Relaxed structures from a DFT study of an O vacancy holding one H in amorphous In-Hf oxide (In:Hf = 5:1)

They can include metastable forms and reference structures, such as a clean host or a free molecule. Learned potentials proposed many of the starting structures, and made any amorphous part.

A periodic cell (HHf10In50O94, charge +1), relaxed in r2SCAN:
155
Lattice="12.6233 0 0 0 12.6233 0 0 0 12.6233" pbc="T T T"
O 2.935 0.152 0.033
O 11.833 7.276 0.035
O 3.29 7.116 0.113
O 9.849 5.36 0.231
In 7.413 8.949 0.171
O 3.854 10.068 0.187
O 2.332 4.197 0.272
In 7.763 5.733 0.509
O 10.777 10.208 0.49
In 11.504 12.25 0.456
In 3.051 2.236 0.572
In 10.149 3.074 0.571
In 1.283 6.933 0.587
Hf 6.16 2.993 0.948
In 7.673 12.253 1.006
O 5.728 5.093 1.126
In 2.112 10.945 1.076
O 1.075 1.831 1.191
O 8.934 7.816 1.225
O 8.258 3.337 1.335
In 0.516 3.843 1.275
O 1.076 8.991 1.264
In 4.585 6.691 1.632
O 5.615 11.871 1.603
O 6.008 8.257 1.735
O 10.951 1.197 1.766
O 8.072 10.348 1.782
O 4.567 1.925 1.91
In 10.377 6.207 2.093
O 0.358 11.581 2.111
O 11.241 4.047 2.229
Hf 9.834 9.361 2.212
O 1.001 5.72 2.262
In 5.06 9.99 2.567
O 8.188 5.859 2.678
O 8.194 0.208 2.93
O 11.171 7.93 2.922
O 3.285 11.021 2.861
In 0.457 0.826 2.966
O 6.373 3.179 3.033
In 0.21 9.516 3.137
In 4.407 0.318 3.224
O 3.552 7.034 3.395
In 8.244 3.912 3.453
O 10.919 10.51 3.543
In 10.023 0.703 3.649
O 0.626 2.788 3.845
In 7.261 7.421 3.773
O 2.339 0.69 3.992
O 8.605 9.046 4.039
Hf 1.899 6.004 4.085
In 7.829 11.109 4.099
O 3.065 4.293 4.245
O 10.432 5.552 4.231
O 5.741 11.564 4.178
O 5.663 8.834 4.329
O 9.729 2.683 4.366
Hf 11.547 3.861 4.359
O 0.798 7.814 4.443
In 5.19 3.932 4.498
O 11.831 0.383 4.732
O 5.747 5.968 4.685
O 4.33 1.985 4.924
H 3.07 9.114 4.897
Hf 2.3 2.554 5.032
O 0.389 5.097 5.094
In 11.569 7.038 5.118
O 0.645 10.457 5.052
Hf 4.468 7.472 5.311
O 9.465 11.983 5.268
O 7.58 4.061 5.463
Hf 11.175 10.893 5.64
In 2.009 11.939 5.669
O 2.693 6.657 5.989
O 7.705 7.045 5.951
O 10.92 8.824 5.952
In 5.405 10.667 6.037
In 1.773 8.849 6.164
O 7.465 10.524 6.168
O 11.42 3.278 6.312
O 1.431 1.182 6.44
In 8.676 8.835 6.395
O 4.004 12.255 6.417
O 7.32 1.144 6.496
In 8.849 2.668 6.474
In 5.349 1.531 6.71
In 11.839 1.201 6.832
O 5.282 3.899 6.761
Hf 6.878 5.428 6.846
O 4.467 8.988 6.767
O 2.221 3.521 6.928
O 11.763 6.254 7.106
O 5.065 6.511 7.19
O 12.239 11.738 7.21
In 8.49 12.154 7.33
O 9.858 10.442 7.43
In 0.235 4.447 7.461
O 2.343 10.669 7.464
O 9.859 1.198 7.551
In 3.607 5.011 7.644
O 8.655 4.371 7.808
O 0.56 8.716 7.931
O 5.826 11.612 8.012
O 9.301 7.678 8.134
In 10.198 5.752 8.31
In 11.045 8.815 8.322
O 4.075 1.403 8.376
In 2.016 1.845 8.416
O 12.619 2.276 8.522
In 5.021 8.198 8.557
Hf 3.87 11.757 8.564
O 1.779 5.442 8.699
In 0.682 10.784 8.798
O 6.889 8.921 8.94
O 6.845 5.786 9.031
O 1.953 12.391 9.404
O 11.616 4.595 9.455
In 0.964 7.201 9.458
O 6.99 2.269 9.551
O 8.344 11.957 9.559
O 4.161 4.283 9.717
O 4.263 10.001 9.671
O 11.525 7.319 9.842
In 6.52 10.788 9.805
In 8.092 4.062 9.917
In 8.083 7.503 9.921
O 11.553 10.198 9.986
O 4.13 7.137 10.088
In 4.984 2.16 10.16
In 11.566 2.63 10.288
O 9.359 5.794 10.311
O 4.912 12.582 10.358
O 2.094 2.367 10.502
O 1.452 8.838 10.694
In 8.174 1.073 10.836
In 2.291 4.451 10.805
In 5.493 5.639 10.759
In 9.709 10.839 10.822
O 9.529 2.701 10.983
O 8.804 9.059 11.123
In 1.35 0.475 11.303
O 11.944 0.88 11.338
Hf 11.26 5.814 11.311
O 0.898 5.943 11.26
In 3.461 8.73 11.312
O 6.935 4.329 11.656
O 6.829 7.127 11.725
O 6.673 10.765 11.887
In 12.358 9.279 11.965
O 4.705 2.826 12.063
O 11.873 3.859 12.099
O 0.634 11.243 12.085
O 9.358 12.41 12.174
In 4.841 11.889 12.301
O 6.907 1.257 12.542

A periodic cell (HHf10In50O94, charge +1), relaxed in HSE06:
155
Lattice="12.6233 0 0 0 12.6233 0 0 0 12.6233" pbc="T T T"
O 2.916 0.177 0.035
O 3.257 7.134 0.099
In 7.391 8.971 0.146
O 3.776 10.107 0.112
O 2.344 4.161 0.252
O 9.855 5.382 0.255
In 7.767 5.769 0.509
O 10.787 10.213 0.491
In 11.502 12.257 0.472
In 3.066 2.23 0.606
In 10.151 3.084 0.599
In 1.263 6.969 0.563
Hf 6.173 3.016 0.949
In 7.669 12.255 1.009
O 5.741 5.134 1.114
In 2.094 10.959 1.071
O 8.881 7.809 1.211
O 1.104 1.88 1.284
In 0.529 3.868 1.256
O 1.063 9.012 1.272
O 8.273 3.366 1.366
In 4.582 6.728 1.587
O 5.902 8.348 1.575
O 5.615 11.865 1.58
O 10.918 1.205 1.762
O 8.084 10.353 1.766
O 4.587 1.916 1.927
In 10.339 6.17 2.139
O 0.353 11.613 2.104
O 11.27 4.057 2.244
O 1.046 5.734 2.215
Hf 9.826 9.331 2.183
In 5.064 9.991 2.563
O 8.169 5.868 2.707
O 3.3 11.03 2.821
O 8.194 0.185 2.934
O 11.153 7.894 2.885
In 0.47 0.83 2.998
O 6.353 3.237 3.034
In 0.199 9.514 3.126
In 4.408 0.297 3.209
O 3.592 6.998 3.382
In 8.225 3.92 3.479
O 10.932 10.463 3.53
In 10.007 0.721 3.65
O 0.619 2.764 3.924
In 7.304 7.383 3.862
O 2.354 0.672 4.021
O 8.612 9.038 4.037
Hf 1.909 6.016 4.06
In 7.836 11.084 4.085
O 5.694 8.75 4.245
O 5.737 11.52 4.167
O 3.048 4.289 4.273
O 10.399 5.546 4.256
O 9.713 2.689 4.382
Hf 11.548 3.861 4.374
O 0.785 7.832 4.411
In 5.161 3.931 4.508
O 11.811 0.376 4.72
O 5.763 5.933 4.771
O 4.339 1.988 4.942
H 3.089 9.155 4.91
O 0.359 5.152 5.017
O 0.654 10.467 5.04
Hf 2.303 2.538 5.063
In 11.581 7.014 5.119
O 9.466 11.96 5.239
Hf 4.477 7.465 5.306
O 7.576 4.051 5.487
Hf 11.178 10.881 5.612
In 2.027 11.928 5.687
O 2.677 6.708 5.949
O 7.706 7.055 5.995
O 10.927 8.8 5.951
In 1.753 8.84 6.13
In 5.425 10.706 6.063
O 7.474 10.525 6.162
O 11.481 3.266 6.316
In 8.687 8.841 6.41
O 4.019 12.263 6.44
O 7.302 1.138 6.536
O 1.44 1.162 6.462
In 8.818 2.661 6.489
In 5.339 1.545 6.729
O 4.558 8.984 6.726
In 11.846 1.197 6.823
O 5.272 3.884 6.787
Hf 6.853 5.418 6.858
O 2.201 3.521 6.953
O 11.753 6.198 7.095
O 5.022 6.495 7.217
O 12.228 11.735 7.191
In 8.513 12.151 7.311
O 9.866 10.433 7.408
O 9.861 1.19 7.493
In 0.223 4.421 7.517
O 2.353 10.658 7.452
In 3.612 4.98 7.687
O 8.665 4.359 7.826
O 0.563 8.713 7.919
O 5.828 11.603 8.038
O 9.313 7.683 8.143
In 10.197 5.752 8.32
In 11.057 8.808 8.306
O 4.07 1.42 8.39
In 2.003 1.831 8.427
O 12.601 2.24 8.543
In 5.02 8.208 8.544
Hf 3.877 11.76 8.589
O 1.784 5.451 8.702
In 0.676 10.784 8.749
O 6.886 8.906 8.943
O 6.856 5.775 9.026
O 1.934 12.373 9.396
O 11.61 4.575 9.463
In 0.951 7.192 9.461
O 8.357 11.964 9.547
O 6.993 2.271 9.596
O 4.258 9.991 9.649
O 4.162 4.29 9.75
O 11.521 7.287 9.795
In 6.55 10.771 9.796
In 8.103 4.057 9.933
In 8.095 7.508 9.921
O 11.554 10.198 9.963
O 4.173 7.154 10.093
In 4.989 2.156 10.176
In 11.574 2.627 10.317
O 9.362 5.794 10.314
O 4.87 12.593 10.367
O 2.07 2.369 10.487
In 5.522 5.654 10.743
O 1.444 8.804 10.696
In 2.292 4.439 10.814
In 9.718 10.845 10.805
In 8.186 1.071 10.852
O 9.539 2.694 10.99
O 8.777 9.094 11.1
In 1.359 0.465 11.289
Hf 11.263 5.819 11.312
O 0.891 5.916 11.258
In 3.45 8.726 11.29
O 11.974 0.907 11.389
O 6.946 4.348 11.662
O 6.856 7.128 11.698
O 6.65 10.782 11.86
In 12.367 9.313 11.953
O 4.722 2.793 12.081
O 11.855 3.865 12.12
O 0.624 11.254 12.085
O 9.36 12.392 12.159
In 4.815 11.876 12.292
O 6.965 1.286 12.573
O 11.849 7.324 12.587

A periodic cell (HHf10In50O94, charge +1), relaxed in r2SCAN:
155
Lattice="12.6233 0 0 0 12.6233 0 0 0 12.6233" pbc="T T T"
O 3.021 0.122 0.076
O 3.395 7.062 0.133
O 11.797 7.181 0.125
O 2.422 4.162 0.195
O 9.832 5.282 0.222
In 7.431 8.862 0.152
O 3.97 10.042 0.249
In 11.546 12.271 0.412
In 7.767 5.644 0.484
In 1.333 6.991 0.463
O 10.754 10.254 0.526
In 3.133 2.241 0.585
In 10.183 3.019 0.567
Hf 6.181 2.896 0.963
O 1.111 1.82 1.079
In 0.556 3.862 1.125
In 2.154 10.944 1.051
In 7.715 12.222 1.083
O 5.758 4.946 1.159
O 1.066 9.033 1.241
O 8.271 3.152 1.297
O 8.98 7.805 1.282
O 8.061 10.281 1.643
In 4.619 6.52 1.664
O 11.017 1.183 1.771
O 6.078 8.081 1.793
O 5.664 11.743 1.752
O 4.622 1.813 1.912
In 10.462 6.276 2.011
O 1.113 5.682 2.105
O 0.404 11.618 2.087
O 11.313 4.035 2.171
Hf 9.79 9.408 2.27
In 4.952 9.803 2.359
O 8.246 5.775 2.608
In 0.494 0.89 2.909
O 11.193 8.023 2.94
O 3.292 10.922 2.911
O 8.279 0.133 2.977
O 6.433 3.056 3.056
In 0.161 9.623 3.061
In 4.421 0.221 3.257
O 3.526 7.115 3.329
In 8.293 3.853 3.411
O 10.875 10.635 3.537
In 10.116 0.637 3.663
In 7.322 7.389 3.659
O 0.689 2.817 3.838
Hf 2.034 5.782 3.922
O 2.361 0.656 3.963
O 3.183 4.12 4.001
O 8.522 9.125 4.008
O 0.928 7.766 4.087
O 10.504 5.608 4.153
O 9.791 2.658 4.346
Hf 11.585 3.9 4.287
O 5.519 8.994 4.312
In 7.782 11.198 4.266
O 5.772 5.991 4.428
In 5.314 3.838 4.561
O 5.845 12.029 4.599
O 11.923 0.376 4.713
H 1.521 8.204 4.721
O 4.37 1.939 5.032
Hf 2.378 2.499 5.023
O 0.409 5.216 4.954
In 11.699 7.042 5.108
O 0.637 10.326 5.075
Hf 4.514 7.362 5.204
O 7.607 4.056 5.427
O 9.506 11.995 5.361
In 1.874 11.897 5.64
Hf 11.193 10.837 5.667
O 2.906 6.297 5.773
O 7.732 7.029 5.83
O 10.896 8.804 5.844
In 5.355 10.492 5.975
O 11.505 3.341 6.254
In 8.732 8.787 6.335
O 7.451 10.444 6.254
O 1.453 1.17 6.418
O 3.835 12.009 6.383
In 5.405 0.912 6.532
In 8.851 2.667 6.468
O 7.413 1.103 6.614
O 4.103 8.949 6.634
O 5.324 4.118 6.69
In 11.87 1.279 6.763
In 1.755 8.875 6.802
O 2.23 3.537 6.867
Hf 6.932 5.439 6.855
O 11.836 6.272 7.119
O 5.186 6.639 7.106
O 12.164 11.827 7.197
In 8.625 12.162 7.411
In 0.268 4.449 7.488
In 3.624 5.063 7.548
O 9.894 10.402 7.46
O 9.933 1.281 7.605
O 2.109 10.789 7.636
O 8.689 4.385 7.783
O 5.692 11.571 7.926
O 9.255 7.668 8.131
O 4.096 1.299 8.261
In 10.231 5.778 8.301
In 2.069 1.865 8.373
O 0.321 8.983 8.393
O 0.05 2.313 8.494
In 4.894 8.234 8.476
Hf 3.725 11.72 8.577
O 1.81 5.479 8.691
In 10.864 8.902 8.651
O 6.843 5.746 9.011
O 6.765 8.908 8.976
In 0.416 11.078 8.956
O 11.59 4.577 9.433
In 0.917 7.204 9.53
O 1.904 12.487 9.475
O 6.974 2.248 9.57
O 4.185 4.261 9.639
O 4.138 9.963 9.641
O 8.303 11.929 9.599
In 6.426 10.824 9.757
In 8.102 4.029 9.888
O 11.47 7.291 9.94
In 7.988 7.454 9.89
In 4.935 2.126 10.062
O 4.16 7.121 10.069
In 11.503 2.584 10.203
O 11.405 10.319 10.211
O 9.332 5.769 10.291
O 4.902 12.514 10.346
O 2.235 2.361 10.46
In 2.32 4.445 10.734
In 5.485 5.588 10.726
In 8.114 1.062 10.86
O 9.505 2.657 10.958
In 9.532 10.818 11.043
O 1.464 8.519 11.099
O 8.841 8.929 11.112
O 11.969 0.861 11.274
O 0.837 5.823 11.261
Hf 11.225 5.752 11.326
In 1.402 0.577 11.391
In 3.546 8.685 11.359
O 6.944 4.293 11.633
O 6.811 7.064 11.746
O 6.693 10.698 11.84
O 4.775 2.73 12.026
O 11.85 3.773 12.043
In 12.32 9.286 12.054
O 0.691 11.26 12.054
O 9.344 12.493 12.249
In 4.974 11.971 12.363
O 6.78 1.059 12.548

A periodic cell (HHf10In50O94, charge +1), relaxed in HSE06:
155
Lattice="12.6233 0 0 0 12.6233 0 0 0 12.6233" pbc="T T T"
O 3.014 0.127 0.068
O 3.367 7.091 0.138
O 11.817 7.24 0.052
In 7.442 8.86 0.127
O 2.421 4.12 0.167
O 3.941 10.045 0.234
O 9.84 5.313 0.251
In 1.316 7.008 0.45
In 11.558 12.288 0.435
In 7.763 5.636 0.482
O 10.774 10.28 0.516
In 3.137 2.224 0.606
In 10.185 3.045 0.602
Hf 6.178 2.904 0.969
In 0.569 3.867 1.12
O 5.749 4.962 1.143
In 2.15 10.953 1.059
In 7.712 12.222 1.072
O 1.133 1.845 1.153
O 1.066 9.049 1.245
O 8.272 3.224 1.312
O 8.984 7.814 1.263
In 4.619 6.544 1.622
O 8.084 10.284 1.571
O 5.666 11.738 1.717
O 10.992 1.197 1.769
O 6.062 8.103 1.766
O 4.629 1.805 1.927
O 1.162 5.681 2.067
In 10.401 6.281 2.051
O 0.409 11.637 2.087
O 11.34 4.039 2.18
Hf 9.79 9.411 2.245
In 4.967 9.814 2.357
O 8.198 5.819 2.623
In 0.502 0.886 2.941
O 11.194 8.015 2.902
O 3.316 10.932 2.885
O 8.298 0.099 2.961
O 6.418 3.102 3.061
In 0.155 9.619 3.054
In 4.425 0.21 3.253
O 3.573 7.073 3.33
In 8.265 3.904 3.434
O 10.888 10.613 3.52
In 10.096 0.68 3.665
In 7.28 7.43 3.682
O 0.683 2.797 3.888
Hf 2.049 5.778 3.904
O 2.371 0.638 3.989
O 3.169 4.092 4.012
O 8.508 9.149 3.971
O 0.933 7.775 4.079
O 10.478 5.608 4.153
O 9.761 2.686 4.348
Hf 11.585 3.901 4.292
O 5.534 8.964 4.291
In 7.798 11.201 4.273
O 5.8 5.976 4.531
In 5.285 3.833 4.575
O 5.845 11.98 4.56
O 11.892 0.393 4.699
H 1.497 8.21 4.734
O 0.39 5.246 4.882
Hf 2.371 2.478 5.045
O 0.63 10.361 5.04
O 4.375 1.929 5.054
In 11.702 7.028 5.101
Hf 4.511 7.351 5.231
O 9.509 11.99 5.343
O 7.595 4.05 5.445
Hf 11.203 10.831 5.634
In 1.895 11.873 5.659
O 2.921 6.251 5.755
O 7.722 7.067 5.844
O 10.89 8.794 5.804
In 5.386 10.491 5.976
O 11.557 3.325 6.247
In 8.755 8.791 6.338
O 7.471 10.442 6.253
O 1.455 1.14 6.434
O 3.857 11.997 6.391
In 8.803 2.66 6.478
In 5.385 0.915 6.563
O 7.388 1.079 6.63
O 4.182 8.95 6.636
O 5.307 4.116 6.698
In 11.867 1.276 6.754
Hf 6.91 5.454 6.839
In 1.757 8.824 6.845
O 2.206 3.52 6.893
O 11.81 6.209 7.087
O 5.152 6.623 7.146
O 12.151 11.83 7.18
O 9.906 10.39 7.449
In 8.645 12.154 7.398
O 9.919 1.276 7.546
In 0.249 4.421 7.535
In 3.606 5.047 7.546
O 2.115 10.774 7.621
O 8.687 4.387 7.786
O 5.692 11.551 7.939
O 9.266 7.675 8.139
O 4.087 1.292 8.283
In 10.232 5.782 8.313
In 2.051 1.841 8.379
O 0.292 8.993 8.413
O 0.028 2.278 8.515
In 4.904 8.238 8.488
Hf 3.731 11.702 8.583
O 1.804 5.478 8.696
In 10.85 8.914 8.683
In 0.408 11.071 8.909
O 6.859 5.756 9.004
O 6.762 8.903 8.997
O 11.586 4.559 9.44
In 0.907 7.198 9.533
O 1.887 12.458 9.465
O 6.976 2.253 9.595
O 4.121 9.952 9.64
O 8.316 11.937 9.595
O 4.182 4.262 9.658
In 6.452 10.823 9.749
In 8.111 4.03 9.887
O 11.464 7.248 9.883
In 7.998 7.454 9.888
In 4.943 2.12 10.075
O 4.197 7.137 10.092
In 11.517 2.588 10.24
O 11.408 10.341 10.211
O 9.334 5.766 10.298
O 2.209 2.352 10.443
O 4.899 12.508 10.352
In 2.32 4.43 10.732
In 5.507 5.595 10.693
In 8.127 1.069 10.867
O 9.513 2.659 10.956
O 1.46 8.517 11.085
O 8.841 8.955 11.082
In 9.547 10.83 11.05
O 12.001 0.891 11.328
O 0.844 5.812 11.256
Hf 11.231 5.765 11.331
In 1.416 0.555 11.372
In 3.53 8.688 11.352
O 6.94 4.31 11.615
O 6.84 7.061 11.743
O 6.666 10.682 11.817
O 4.778 2.693 12.039
O 11.835 3.787 12.065
In 12.341 9.32 12.056
O 0.698 11.271 12.07
O 9.343 12.492 12.236
In 4.952 11.931 12.347
O 6.831 1.094 12.569
